Relaxed structures from a DFT study of a free-standing (001) film of 6 cation layers cut from polar orthorhombic (Pca21) HfO2; polar axis c, with 1 H2O taken up on each face and 1 × (H⁺ taken off on the positive face and H⁺ added on the negative face) per 26 Å² cell

They can include metastable forms, forms that only their symmetry keeps from distorting, and reference structures, such as a clean host or a free molecule. Many lattices were held, and may come from another functional. Learned potentials proposed many of the starting structures, and made any amorphous part.

A film (4 H, 12 Hf and 26 O atoms), relaxed in r2SCAN+rVV10:
42
Lattice="5.0147 0 0 0 5.2247 0 0 0 30.5" pbc="T T F"
H 1.441 2.058 7.019
O 2.16 1.391 7.12
O 0.359 3.291 7.738
O 4.415 0.517 8.18
Hf 3.732 2.329 8.387
Hf 1.198 5.062 8.399
O 2.683 3.854 9.375
O 2.212 1.252 9.633
O 4.545 2.034 10.325
O 0.445 4.579 10.321
Hf 3.66 0.171 10.78
Hf 1.362 2.769 10.845
O 2.757 3.953 12.008
O 2.308 1.338 12.094
O 4.633 0.625 12.691
O 0.444 3.236 12.74
Hf 3.705 2.405 13.316
Hf 1.363 5.031 13.317
O 2.319 1.218 14.589
O 2.754 3.835 14.561
O 4.66 1.92 15.178
O 0.417 4.541 15.201
Hf 3.693 0.156 15.828
Hf 1.377 2.764 15.818
O 2.327 1.365 17.106
O 2.746 3.968 17.1
O 4.661 0.675 17.673
O 0.404 3.253 17.679
Hf 1.339 5.037 18.332
Hf 3.707 2.419 18.354
O 2.264 1.221 19.631
O 2.732 3.833 19.617
O 0.27 4.479 20.09
O 4.64 1.886 20.256
Hf 1.371 2.796 20.743
Hf 3.64 0.152 20.941
O 2.454 1.651 22.123
O 2.15 4.236 22.089
H 1.426 4.789 22.464
O 4.75 0 22.641
H 2.821 2.187 22.83
H 4.288 0.022 23.481

A film (4 H, 12 Hf and 26 O atoms), relaxed in r2SCAN+rVV10:
42
Lattice="5.0147 0 0 0 5.2247 0 0 0 30.4" pbc="T T F"
H 1.441 2.053 7.007
O 2.16 1.386 7.108
O 0.359 3.286 7.728
O 4.415 0.512 8.167
Hf 3.732 2.324 8.375
Hf 1.198 5.057 8.387
O 2.683 3.85 9.362
O 2.211 1.247 9.62
O 4.544 2.029 10.313
O 0.444 4.575 10.309
Hf 3.658 0.166 10.767
Hf 1.361 2.764 10.831
O 2.755 3.947 11.993
O 2.306 1.332 12.079
O 4.631 0.62 12.679
O 0.443 3.23 12.728
Hf 3.702 2.4 13.302
Hf 1.361 5.026 13.302
O 2.751 3.831 14.544
O 2.315 1.215 14.571
O 4.653 1.917 15.172
O 0.415 4.535 15.188
Hf 3.69 0.149 15.813
Hf 1.375 2.758 15.803
O 2.318 1.35 17.081
O 2.743 3.957 17.073
O 4.654 0.657 17.674
O 0.409 3.246 17.681
Hf 3.698 2.413 18.329
Hf 1.347 5.02 18.325
O 2.298 1.221 19.584
O 2.723 3.838 19.579
O 4.619 1.902 20.245
O 0.317 4.48 20.16
Hf 1.397 2.731 20.729
Hf 3.66 0.15 20.929
O 2.453 3.987 22.057
O 2.105 1.412 22.157
H 1.39 0.808 22.469
O 4.708 0.264 22.667
H 2.657 3.7 22.948
H 4.229 0.675 23.393
